Relaxed structures: MgCl2 on MoSeTe

In the stack, the two sheets are strained by up to about 3% to share a cell.

The stack (Cl24Mg12Mo13Se13Te13), relaxed in r2SCAN+rVV10:
75
Lattice="12.4429 0 0 -6.2215 10.7759 0 0 0 23.9007" pbc="T T F"
Se 7.178 0.274 7.008
Se 3.829 1.105 7.007
Se 0.477 1.934 7.006
Se 9.571 2.761 7.008
Se 6.222 3.59 7.009
Se 2.871 4.419 7.008
Se -0.479 5.248 7.008
Se 8.616 6.075 7.007
Se 5.264 6.904 7.006
Se 1.914 7.733 7.008
Se -1.434 8.564 7.007
Se -4.785 9.393 7.004
Se 4.305 10.22 7.005
Mo 9.091 0.826 8.605
Mo 5.743 1.656 8.607
Mo 2.391 2.486 8.604
Mo -0.96 3.315 8.605
Mo 8.136 4.143 8.607
Mo 4.786 4.969 8.606
Mo 1.435 5.799 8.607
Mo -1.912 6.631 8.605
Mo 7.181 7.457 8.601
Mo 3.829 8.283 8.603
Mo 0.48 9.116 8.606
Mo -2.87 9.947 8.602
Mo 6.219 10.774 8.599
Te 7.178 0.273 10.45
Te 3.824 1.108 10.445
Te 0.472 1.931 10.442
Te 9.569 2.758 10.449
Te 2.87 4.418 10.45
Te 8.619 6.08 10.445
Te 5.27 6.903 10.443
Te 1.916 7.731 10.449
Te -1.435 8.568 10.447
Te -4.785 9.395 10.435
Te 4.307 10.215 10.44
Te 6.223 3.59 10.45
Te -0.48 5.248 10.451
Cl 4.462 0.168 14.145
Cl 1.357 1.962 14.15
Cl 7.571 1.963 14.14
Cl -1.765 3.761 14.141
Cl 4.453 3.76 14.141
Cl 1.35 5.563 14.138
Cl 7.564 5.559 14.145
Cl -1.765 7.343 14.143
Cl 4.453 7.354 14.148
Cl 1.34 9.151 14.14
Cl 10.684 0.181 14.152
Cl -4.881 9.145 14.158
Mg 6.532 0.177 15.544
Mg 3.422 1.974 15.549
Mg 9.643 1.974 15.548
Mg 0.312 3.77 15.506
Mg 6.533 3.769 15.506
Mg -2.8 5.565 15.545
Mg 3.421 5.565 15.544
Mg 0.311 7.361 15.546
Mg -2.798 9.156 15.507
Mg 3.421 9.158 15.507
Mg 0.311 0.178 15.551
Mg 6.532 7.361 15.551
Cl 2.387 0.166 16.908
Cl 8.607 0.166 16.907
Cl -0.724 1.972 16.911
Cl 5.497 1.97 16.909
Cl 2.379 3.764 16.91
Cl 8.6 3.763 16.909
Cl -0.724 5.554 16.907
Cl 5.496 5.554 16.907
Cl -3.835 7.356 16.912
Cl 2.384 7.358 16.91
Cl -0.732 9.15 16.91
Cl 5.488 9.151 16.912
